Relaxed structures: Fm-3m Rh2P(100) on Pnma Sb2Se3(100)

3 cells of Rh2P(100) on 1 of Sb2Se3(100), with [011] along [010]; the film is strained by +2.7% and −0.2% in the plane and −0.2% along its normal. The learned potential PET-MAD placed the film on the substrate, for up to three pairs of terminations. DFT then relaxed up to 6 Å on each side of the interface, with the rest of the substrate held and the rest of the film rigid, and the same atoms of each slab alone.

The interface (15 P, 30 Rh, 16 Sb and 24 Se atoms), relaxed in r2SCAN+rVV10:
85
Lattice="3.9915 0 0 0 11.6356 0 0 0 50.4" pbc="T T F"
Se 0.994 2.22 6.531
Se 2.988 5.281 7.348
Sb 2.986 0.526 7.403
Se 0.998 10.084 8.527
Sb 0.992 4.043 8.593
Sb 2.988 7.879 9.51
Se 2.992 1.492 9.781
Se 0.994 6.416 10.612
Sb 0.993 11.212 10.856
Se 2.994 9.385 11.681
Se 0.998 3.567 12.635
Sb 2.994 5.378 13.414
Se 2.994 0.633 13.626
Se 0.998 7.304 14.516
Sb 0.998 1.996 14.796
Sb 2.994 9.64 15.516
Se 2.994 4.331 15.796
Se 0.998 11.002 16.686
Sb 0.998 6.258 16.898
Se 2.994 8.068 17.677
Se 0.998 2.251 18.631
Sb 2.994 0.44 19.411
Se 2.994 5.184 19.623
Se 0.998 10.149 20.512
Sb 0.998 3.822 20.793
Sb 2.994 7.814 21.512
Se 2.994 1.487 21.793
Se 0.998 6.451 22.682
Sb 0.998 11.196 22.894
Se 2.994 9.385 23.674
Se 2.933 4.938 25.044
Se 3.059 0.502 25.723
Sb 0.963 6.895 26.075
Sb 2.799 3.697 27.275
Sb 1.054 1.09 27.361
Se 2.97 8.337 27.457
Se 0.968 5.379 28.226
Sb 2.934 7.556 30.14
Se 2.944 11.412 30.259
Se 2.945 3.58 30.379
Rh 0.947 11.411 31.738
Rh 2.941 1.659 31.803
Rh 0.946 3.598 31.776
Rh 2.941 5.535 31.793
Rh 0.942 7.53 31.793
Rh 2.94 9.529 31.793
P 0.944 5.574 33.133
P 0.943 9.456 33.126
P 0.943 1.677 33.165
Rh 2.937 1.688 34.527
Rh 0.941 3.635 34.519
Rh 2.937 5.575 34.517
Rh 0.941 7.507 34.523
Rh 2.936 9.436 34.516
Rh 0.941 11.375 34.51
P 2.936 3.633 35.878
P 2.936 7.505 35.877
P 2.936 11.377 35.876
Rh 2.936 1.687 37.244
Rh 0.94 3.627 37.235
Rh 2.936 5.566 37.244
Rh 0.94 7.505 37.235
Rh 2.936 9.444 37.244
Rh 0.94 11.384 37.235
P 0.94 1.687 38.611
P 0.94 5.566 38.611
P 0.94 9.444 38.611
Rh 2.936 1.686 39.965
Rh 0.94 3.626 39.969
Rh 2.936 5.565 39.965
Rh 0.94 7.504 39.969
Rh 2.936 9.443 39.965
Rh 0.94 11.383 39.969
P 2.937 3.627 41.315
P 2.937 7.505 41.315
P 2.937 11.384 41.315
Rh 2.94 1.688 42.716
Rh 0.945 3.628 42.689
Rh 2.94 5.566 42.716
Rh 0.945 7.506 42.689
Rh 2.94 9.445 42.716
Rh 0.945 11.385 42.689
P 0.944 1.689 43.88
P 0.944 5.567 43.88
P 0.944 9.446 43.88

The strained slab of Fm-3m Rh2P(100) alone (15 P and 30 Rh atoms), relaxed in r2SCAN+rVV10:
45
Lattice="3.9915 0 0 0 11.6356 0 0 0 25.6" pbc="T T F"
Rh 2.932 1.672 6.82
Rh 0.937 3.61 6.776
Rh 2.932 5.55 6.82
Rh 0.937 7.488 6.776
Rh 2.932 9.429 6.82
Rh 0.937 11.367 6.776
P 0.935 1.67 8.035
P 0.935 5.548 8.035
P 0.935 9.427 8.035
Rh 2.93 1.669 9.444
Rh 0.934 3.608 9.441
Rh 2.93 5.547 9.444
Rh 0.934 7.487 9.441
Rh 2.93 9.426 9.444
Rh 0.934 11.365 9.441
P 2.929 3.608 10.799
P 2.929 7.486 10.799
P 2.929 11.365 10.799
Rh 2.929 1.668 12.161
Rh 0.933 3.607 12.152
Rh 2.929 5.547 12.161
Rh 0.933 7.486 12.152
Rh 2.929 9.425 12.161
Rh 0.933 11.364 12.152
P 0.933 1.668 13.527
P 0.933 5.547 13.527
P 0.933 9.425 13.527
Rh 2.929 1.667 14.882
Rh 0.932 3.606 14.886
Rh 2.929 5.545 14.882
Rh 0.932 7.485 14.886
Rh 2.929 9.424 14.882
Rh 0.932 11.363 14.886
P 2.93 3.608 16.231
P 2.93 7.486 16.231
P 2.93 11.365 16.231
Rh 2.933 1.668 17.632
Rh 0.938 3.609 17.606
Rh 2.933 5.547 17.632
Rh 0.938 7.487 17.606
Rh 2.933 9.425 17.632
Rh 0.938 11.366 17.606
P 0.937 1.669 18.797
P 0.937 5.548 18.797
P 0.937 9.427 18.797
